Relaxed structures: Fm-3m KI(100) on Cmcm TlI(001)

6 cells of KI(100) on 5 of TlI(001), with [001] along [1-10]; the film is strained by +3.5% and −3.4% in the plane and +0.3% along its normal. The learned potential PET-MAD placed the film on the substrate, for up to three pairs of terminations. DFT then relaxed up to 6 Å on each side of the interface, with the rest of the substrate held and the rest of the film rigid, and the same atoms of each slab alone.

The interface (71 I, 36 K and 35 Tl atoms), relaxed in r2SCAN+rVV10:
142
Lattice="-2.2963 6.4261 0 -20.6668 -6.4261 0 0 0 50.4" pbc="T T F"
I -18.374 -4.901 6.889
I -16.078 1.525 6.889
I -11.485 1.526 6.889
I -6.893 1.526 6.889
I -2.3 1.525 6.889
Tl -18.378 -1.477 6.96
Tl -13.785 -1.477 6.96
Tl -9.192 -1.477 6.96
Tl -6.896 4.949 6.96
Tl -2.304 4.949 6.96
Tl -20.668 -5.119 9.475
I -20.67 -1.808 9.505
I -16.077 -1.808 9.505
I -11.485 -1.808 9.505
I -6.892 -1.808 9.505
Tl -18.372 1.307 9.475
Tl -13.779 1.307 9.475
Tl -9.187 1.307 9.475
Tl -4.594 1.307 9.475
I -4.596 4.619 9.505
I -18.37 -4.674 12.18
Tl -18.37 -1.353 12.18
Tl -13.778 -1.353 12.18
Tl -9.185 -1.353 12.18
Tl -4.593 -1.353 12.18
I -16.074 1.752 12.18
I -11.482 1.752 12.18
I -6.889 1.752 12.18
I -2.296 1.752 12.18
Tl -2.296 5.073 12.18
Tl -20.667 -5.073 14.788
I -20.667 -1.752 14.788
I -16.074 -1.752 14.788
I -11.482 -1.752 14.788
I -6.889 -1.752 14.788
Tl -18.37 1.353 14.788
Tl -13.778 1.353 14.788
Tl -9.185 1.353 14.788
Tl -4.593 1.353 14.788
I -4.593 4.674 14.788
I -18.37 -4.674 17.396
Tl -18.37 -1.353 17.396
Tl -13.778 -1.353 17.396
Tl -9.185 -1.353 17.396
Tl -4.593 -1.353 17.396
I -16.074 1.752 17.396
I -11.482 1.752 17.396
I -6.889 1.752 17.396
I -2.296 1.752 17.396
Tl -2.296 5.073 17.396
Tl -20.659 -5.126 19.999
I -15.983 -1.972 20.02
I -20.736 -1.831 19.976
I -6.93 -1.62 20.047
Tl -18.372 1.158 19.955
Tl -9.241 1.541 19.993
I -11.527 -1.704 20.086
Tl -13.73 1.296 20.085
Tl -4.489 1.381 20.086
I -4.552 4.662 20.064
I -18.241 -4.885 22.544
Tl -18.35 -1.505 22.468
Tl -13.723 -1.982 22.559
Tl -4.732 -1.327 22.57
I -16.106 1.204 22.591
I -6.894 1.733 22.595
I -11.599 2.031 22.568
Tl -9.413 -0.654 22.789
I -2.067 1.489 22.761
Tl -2.244 5.279 22.793
K -16.379 -4.868 25.706
I -6.176 -1.598 25.773
K -21.054 -3.051 25.899
I -17.581 -1.68 25.852
K -14.218 -0.233 25.936
K -2.762 -0.259 25.997
I -22.153 0.186 26.048
I -10.495 0.198 26.047
K -7.236 1.646 26.042
K -11.752 3.38 25.958
I -13.007 -3.424 26.081
I -3.985 2.946 26.054
I -16.431 -4.874 29.359
I -20.996 -2.807 29.426
K -17.59 -1.665 29.424
K -6.107 -1.637 29.423
I -14.178 -0.493 29.439
K -19.848 -6.018 29.494
K -13.027 -3.709 29.506
I -9.494 -2.815 29.455
I -2.712 -0.49 29.472
K -10.674 0.389 29.506
I -7.264 1.572 29.49
K -3.832 2.731 29.496
I -19.881 -5.939 32.963
K -16.437 -4.868 32.963
I -12.992 -3.797 32.963
K -21.029 -2.726 32.963
K -9.548 -2.726 32.963
I -17.585 -1.655 32.963
I -6.104 -1.655 32.963
K -14.141 -0.584 32.963
K -2.659 -0.584 32.963
I -10.696 0.487 32.963
K -7.252 1.558 32.963
I -3.807 2.629 32.963
K -19.881 -5.939 36.478
I -16.437 -4.868 36.478
K -12.992 -3.797 36.478
I -21.029 -2.726 36.478
I -9.548 -2.726 36.478
K -17.585 -1.655 36.478
K -6.104 -1.655 36.478
I -14.141 -0.584 36.478
I -2.659 -0.584 36.478
K -10.696 0.487 36.478
I -7.252 1.558 36.478
K -3.807 2.629 36.478
I -19.878 -5.932 39.968
K -16.427 -4.862 39.993
I -12.989 -3.79 39.968
K -21.02 -2.72 39.993
K -9.538 -2.72 39.993
I -17.582 -1.648 39.968
I -6.101 -1.648 39.968
K -14.131 -0.578 39.993
K -2.649 -0.578 39.993
I -10.693 0.494 39.968
K -7.242 1.564 39.993
I -3.804 2.636 39.968
K -19.879 -5.935 43.438
K -12.99 -3.793 43.438
K -17.583 -1.651 43.438
K -6.101 -1.651 43.438
K -10.694 0.491 43.438
K -3.805 2.633 43.438
I -16.437 -4.86 43.504
I -21.029 -2.718 43.504
I -9.548 -2.718 43.504
I -14.14 -0.576 43.504
I -2.659 -0.576 43.504
I -7.251 1.566 43.504

The strained slab of Fm-3m KI(100) alone (36 I and 36 K atoms), relaxed in r2SCAN+rVV10:
72
Lattice="-2.2963 6.4261 0 -20.6668 -6.4261 0 0 0 30.72" pbc="T T F"
I -19.876 -5.938 6.577
K -16.43 -4.87 6.643
I -12.987 -3.796 6.577
K -21.023 -2.729 6.643
K -9.542 -2.728 6.643
I -17.58 -1.654 6.577
I -6.098 -1.654 6.577
K -14.134 -0.587 6.643
K -2.653 -0.587 6.643
I -10.691 0.488 6.577
K -7.245 1.556 6.643
I -3.802 2.63 6.577
K -19.875 -5.944 10.088
I -16.431 -4.87 10.113
K -12.986 -3.802 10.088
I -21.024 -2.728 10.113
I -9.542 -2.728 10.113
K -17.579 -1.66 10.088
K -6.097 -1.66 10.088
I -14.135 -0.586 10.113
I -2.653 -0.586 10.113
K -10.69 0.482 10.088
I -7.246 1.556 10.113
K -3.801 2.624 10.088
I -19.877 -5.946 13.602
K -16.433 -4.875 13.602
I -12.988 -3.804 13.602
K -21.025 -2.733 13.602
K -9.544 -2.733 13.602
I -17.581 -1.662 13.602
I -6.099 -1.662 13.602
K -14.136 -0.591 13.602
K -2.655 -0.591 13.602
I -10.692 0.48 13.602
K -7.248 1.551 13.602
I -3.803 2.622 13.602
K -19.877 -5.946 17.117
I -16.433 -4.875 17.117
K -12.988 -3.804 17.117
I -21.025 -2.733 17.117
I -9.544 -2.733 17.117
K -17.581 -1.662 17.117
K -6.099 -1.662 17.117
I -14.136 -0.591 17.117
I -2.655 -0.591 17.117
K -10.692 0.48 17.117
I -7.248 1.551 17.117
K -3.803 2.622 17.117
I -19.874 -5.939 20.606
K -16.423 -4.869 20.631
I -12.985 -3.797 20.606
K -21.015 -2.727 20.631
K -9.534 -2.727 20.631
I -17.578 -1.655 20.606
I -6.096 -1.655 20.606
K -14.127 -0.585 20.631
K -2.645 -0.585 20.631
I -10.689 0.487 20.606
K -7.238 1.557 20.631
I -3.8 2.629 20.606
K -19.875 -5.942 24.077
I -16.432 -4.868 24.143
K -12.986 -3.8 24.077
I -21.025 -2.726 24.143
I -9.543 -2.726 24.143
K -17.579 -1.658 24.077
K -6.097 -1.658 24.077
I -14.136 -0.584 24.143
I -2.655 -0.584 24.143
K -10.69 0.484 24.077
I -7.247 1.558 24.143
K -3.801 2.626 24.077
